Relaxed structures: P-3m1 Ta2C(10-10) on Fm-3m CdO(100)

3 cells of Ta2C(10-10) on 4 of CdO(100), with [0001] along [001]; the film is strained by +1.1% and −4.7% in the plane and +1.4% along its normal. The learned potential PET-MAD placed the film on the substrate, for up to three pairs of terminations. DFT then relaxed up to 6 Å on each side of the interface, with the rest of the substrate held and the rest of the film rigid, and the same atoms of each slab alone.

The interface (15 C, 40 Cd, 40 O and 30 Ta atoms), relaxed in r2SCAN+rVV10:
125
Lattice="3.3274 3.3274 0 -6.6548 6.6548 0 0 0 50.4" pbc="T T F"
O 0 3.326 7.153
O 3.327 3.326 7.153
Cd -1.663 4.989 7.161
Cd 1.665 4.989 7.161
O -3.328 6.654 7.153
O 0 6.654 7.153
Cd -4.99 8.317 7.161
Cd -1.663 8.317 7.161
O 1.66 1.662 9.497
Cd -0.003 3.325 9.485
Cd 3.325 3.325 9.485
O -1.668 4.989 9.497
O 1.66 4.989 9.497
Cd -3.33 6.652 9.485
Cd -0.003 6.652 9.485
O -1.668 8.317 9.497
O 0 0 11.825
Cd -1.664 1.664 11.825
Cd 1.664 1.664 11.825
O -3.327 3.327 11.825
O 0 3.327 11.825
Cd -4.991 4.991 11.825
Cd -1.664 4.991 11.825
O -3.327 6.655 11.825
Cd 0 0 14.178
O -1.664 1.664 14.178
O 1.664 1.664 14.178
Cd -3.327 3.327 14.178
Cd 0 3.327 14.178
O -4.991 4.991 14.178
O -1.664 4.991 14.178
Cd -3.327 6.655 14.178
O 0 0 16.531
Cd -1.664 1.664 16.531
Cd 1.664 1.664 16.531
O -3.327 3.327 16.531
O 0 3.327 16.531
Cd -4.991 4.991 16.531
Cd -1.664 4.991 16.531
O -3.327 6.655 16.531
Cd 0 0 18.884
O -1.664 1.664 18.884
O 1.664 1.664 18.884
Cd -3.327 3.327 18.884
Cd 0 3.327 18.884
O -4.991 4.991 18.884
O -1.664 4.991 18.884
Cd -3.327 6.655 18.884
O 0 0 21.236
Cd -1.664 1.664 21.236
Cd 1.664 1.664 21.236
O -3.327 3.327 21.236
O 0 3.327 21.236
Cd -4.991 4.991 21.236
Cd -1.664 4.991 21.236
O -3.327 6.655 21.236
Cd 0 0 23.589
O -1.664 1.664 23.589
O 1.664 1.664 23.589
Cd -3.327 3.327 23.589
Cd 0 3.327 23.589
O -4.991 4.991 23.589
O -1.664 4.991 23.589
Cd -3.327 6.655 23.589
O -0.04 3.356 25.919
Cd -1.666 5.003 25.89
Cd 1.666 4.975 25.883
Cd -4.994 8.309 25.888
Cd -1.702 8.301 25.918
O -3.337 6.652 26.032
O -3.309 9.96 26.001
O 0.029 6.618 26.052
Cd 0.047 3.172 28.215
Cd -3.376 3.609 28.308
Cd 3.012 3.565 28.345
Cd -3.544 6.199 28.323
O -1.203 5.114 28.725
O -2.718 8.131 28.78
O 1.003 5.256 30.101
O -5.029 8.173 30.133
Ta -0.969 5.48 30.658
Ta -3.083 7.908 30.661
Ta 1.345 3.396 30.82
Ta -1.483 2.834 31.697
Ta -3.695 5.003 31.667
Ta -5.939 7.208 31.661
C -3.96 6.976 32.546
C 0.486 2.535 32.596
C -1.741 4.788 32.6
Ta -1.988 6.744 33.441
Ta 0.236 4.54 33.477
Ta -4.21 8.93 33.495
Ta -0.351 1.725 34.392
Ta -2.568 3.949 34.401
Ta -4.79 6.151 34.387
C -0.607 3.678 35.295
C -2.824 5.902 35.286
C -5.051 8.102 35.298
Ta 1.353 3.411 36.2
Ta -0.865 5.629 36.2
Ta -3.084 7.847 36.2
Ta -1.464 2.833 37.107
Ta -3.683 5.051 37.107
Ta -5.901 7.269 37.107
C 0.497 2.567 38.015
C -1.721 4.785 38.015
C -3.939 7.004 38.015
Ta 0.241 4.527 38.922
Ta -1.977 6.745 38.922
Ta -4.195 8.964 38.922
Ta -0.35 1.72 39.804
Ta -2.568 3.938 39.804
Ta -4.787 6.156 39.804
C -0.611 3.675 40.763
C -2.829 5.893 40.763
C -5.047 8.112 40.763
Ta 1.346 3.412 41.652
Ta -0.872 5.63 41.652
Ta -3.09 7.848 41.652
Ta -1.415 2.872 42.595
Ta -3.633 5.09 42.595
Ta -5.852 7.308 42.595
C 0.459 2.525 43.274
C -1.759 4.743 43.274
C -3.978 6.961 43.274

The strained slab of P-3m1 Ta2C(10-10) alone (15 C and 30 Ta atoms), relaxed in r2SCAN+rVV10:
45
Lattice="3.3274 3.3274 0 -6.6548 6.6548 0 0 0 25.6" pbc="T T F"
Ta 1.305 3.366 6.592
Ta -0.914 5.585 6.592
Ta -3.133 7.803 6.592
Ta -1.528 2.752 7.416
Ta -3.747 4.971 7.416
Ta -5.965 7.189 7.416
C 0.453 2.515 8.312
C -1.766 4.734 8.312
C -3.984 6.952 8.312
Ta 0.209 4.49 9.214
Ta -2.009 6.708 9.214
Ta -4.228 8.927 9.214
Ta -0.368 1.697 10.134
Ta -2.586 3.915 10.134
Ta -4.804 6.133 10.134
C -0.632 3.648 11.042
C -2.851 5.867 11.042
C -5.069 8.085 11.042
Ta 1.328 3.385 11.94
Ta -0.89 5.603 11.94
Ta -3.108 7.821 11.94
Ta -1.489 2.807 12.847
Ta -3.707 5.026 12.847
Ta -5.925 7.244 12.847
C 0.473 2.541 13.755
C -1.746 4.76 13.755
C -3.964 6.978 13.755
Ta 0.217 4.501 14.662
Ta -2.001 6.72 14.662
Ta -4.22 8.938 14.662
Ta -0.375 1.694 15.544
Ta -2.593 3.912 15.544
Ta -4.811 6.13 15.544
C -0.635 3.649 16.503
C -2.854 5.867 16.503
C -5.072 8.086 16.503
Ta 1.322 3.386 17.392
Ta -0.896 5.604 17.392
Ta -3.115 7.823 17.392
Ta -1.44 2.846 18.334
Ta -3.658 5.064 18.334
Ta -5.876 7.282 18.334
C 0.434 2.499 19.014
C -1.784 4.717 19.014
C -4.002 6.936 19.014

The interface (15 C, 40 Cd, 40 O and 30 Ta atoms), relaxed in r2SCAN+rVV10:
125
Lattice="3.3274 3.3274 0 -6.6548 6.6548 0 0 0 50.4" pbc="T T F"
O 0 3.326 7.263
O 3.327 3.326 7.263
Cd -1.663 4.989 7.27
Cd 1.665 4.989 7.27
O -3.328 6.654 7.263
O 0 6.654 7.263
Cd -4.99 8.317 7.27
Cd -1.663 8.317 7.27
O 1.66 1.662 9.606
Cd -0.003 3.325 9.594
Cd 3.325 3.325 9.594
O -1.668 4.989 9.606
O 1.66 4.989 9.606
Cd -3.33 6.652 9.594
Cd -0.003 6.652 9.594
O -1.668 8.317 9.606
O 0 0 11.934
Cd -1.664 1.664 11.934
Cd 1.664 1.664 11.934
O -3.327 3.327 11.934
O 0 3.327 11.934
Cd -4.991 4.991 11.934
Cd -1.664 4.991 11.934
O -3.327 6.655 11.934
Cd 0 0 14.287
O -1.664 1.664 14.287
O 1.664 1.664 14.287
Cd -3.327 3.327 14.287
Cd 0 3.327 14.287
O -4.991 4.991 14.287
O -1.664 4.991 14.287
Cd -3.327 6.655 14.287
O 0 0 16.64
Cd -1.664 1.664 16.64
Cd 1.664 1.664 16.64
O -3.327 3.327 16.64
O 0 3.327 16.64
Cd -4.991 4.991 16.64
Cd -1.664 4.991 16.64
O -3.327 6.655 16.64
Cd 0 0 18.993
O -1.664 1.664 18.993
O 1.664 1.664 18.993
Cd -3.327 3.327 18.993
Cd 0 3.327 18.993
O -4.991 4.991 18.993
O -1.664 4.991 18.993
Cd -3.327 6.655 18.993
O 0 0 21.346
Cd -1.664 1.664 21.346
Cd 1.664 1.664 21.346
O -3.327 3.327 21.346
O 0 3.327 21.346
Cd -4.991 4.991 21.346
Cd -1.664 4.991 21.346
O -3.327 6.655 21.346
Cd 0 0 23.698
O -1.664 1.664 23.698
O 1.664 1.664 23.698
Cd -3.327 3.327 23.698
Cd 0 3.327 23.698
O -4.991 4.991 23.698
O -1.664 4.991 23.698
Cd -3.327 6.655 23.698
Cd -1.709 1.713 26.036
Cd 1.589 1.741 25.985
O 0.004 3.392 26.033
Cd -5.016 5.038 25.967
Cd -1.665 4.988 26.029
O -0.122 6.685 26.068
O -3.348 9.935 26.068
O -3.364 6.709 26.183
Cd 0.147 0.436 28.319
Cd -3.251 3.913 28.36
Cd -3.384 7.016 28.374
Cd -0.731 2.966 28.677
O -4.929 5.483 28.841
O -1.69 6.356 29.736
O -4.096 8.759 29.733
O 0.514 4.333 29.795
Ta -2.185 8.302 30.798
Ta 2.063 3.657 30.946
Ta -0.176 5.873 30.954
C -3.677 4.586 31.742
C -5.894 6.814 31.734
C -1.491 2.337 31.792
Ta 0.418 2.042 32.692
Ta -1.798 4.252 32.693
Ta -3.986 6.503 32.687
Ta 0.945 4.787 33.633
Ta -1.271 7.024 33.605
Ta -3.472 9.229 33.606
C -0.401 1.219 34.508
C -2.625 3.442 34.51
C -4.83 5.668 34.494
Ta -0.66 3.183 35.413
Ta -2.874 5.404 35.41
Ta -5.093 7.625 35.409
Ta 2.084 3.715 36.33
Ta -0.134 5.933 36.33
Ta -2.352 8.152 36.33
C -1.5 2.34 37.237
C -3.718 4.559 37.237
C -5.937 6.777 37.237
Ta 0.465 2.075 38.146
Ta -1.753 4.293 38.146
Ta -3.972 6.511 38.146
Ta 0.985 4.82 39.081
Ta -1.233 7.038 39.081
Ta -3.452 9.257 39.081
C -0.387 1.227 39.981
C -2.605 3.445 39.981
C -4.823 5.663 39.981
Ta -0.624 3.206 40.815
Ta -2.842 5.425 40.815
Ta -5.061 7.643 40.815
Ta 2.141 3.751 41.845
Ta -0.077 5.969 41.845
Ta -2.295 8.188 41.845
C -1.44 2.388 42.765
C -3.658 4.606 42.765
C -5.876 6.824 42.765
Ta 0.498 2.107 43.411
Ta -1.721 4.325 43.411
Ta -3.939 6.543 43.411

The strained slab of P-3m1 Ta2C(10-10) alone (15 C and 30 Ta atoms), relaxed in r2SCAN+rVV10:
45
Lattice="3.3274 3.3274 0 -6.6548 6.6548 0 0 0 25.6" pbc="T T F"
Ta 1.737 3.905 6.603
Ta -0.481 6.123 6.603
Ta -2.7 8.342 6.603
C -1.843 2.544 7.254
C -4.061 4.762 7.254
C -6.279 6.98 7.254
Ta 0.104 2.271 8.188
Ta -2.115 4.49 8.188
Ta -4.333 6.708 8.188
Ta 0.651 5.038 9.195
Ta -1.567 7.256 9.195
Ta -3.785 9.475 9.195
C -0.698 1.47 10.062
C -2.916 3.688 10.062
C -5.134 5.906 10.062
Ta -0.954 3.43 10.953
Ta -3.172 5.649 10.953
Ta -5.39 7.867 10.953
Ta 1.786 3.958 11.887
Ta -0.432 6.176 11.887
Ta -2.65 8.395 11.887
C -1.798 2.583 12.795
C -4.016 4.801 12.795
C -6.234 7.02 12.795
Ta 0.167 2.317 13.703
Ta -2.051 4.536 13.703
Ta -4.27 6.754 13.703
Ta 0.687 5.063 14.639
Ta -1.531 7.281 14.639
Ta -3.749 9.499 14.639
C -0.684 1.469 15.538
C -2.903 3.688 15.538
C -5.121 5.906 15.538
Ta -0.922 3.449 16.372
Ta -3.14 5.668 16.372
Ta -5.358 7.886 16.372
Ta 1.844 3.994 17.402
Ta -0.375 6.212 17.402
Ta -2.593 8.431 17.402
C -1.738 2.63 18.322
C -3.956 4.849 18.322
C -6.174 7.067 18.322
Ta 0.2 2.35 18.968
Ta -2.018 4.568 18.968
Ta -4.237 6.786 18.968
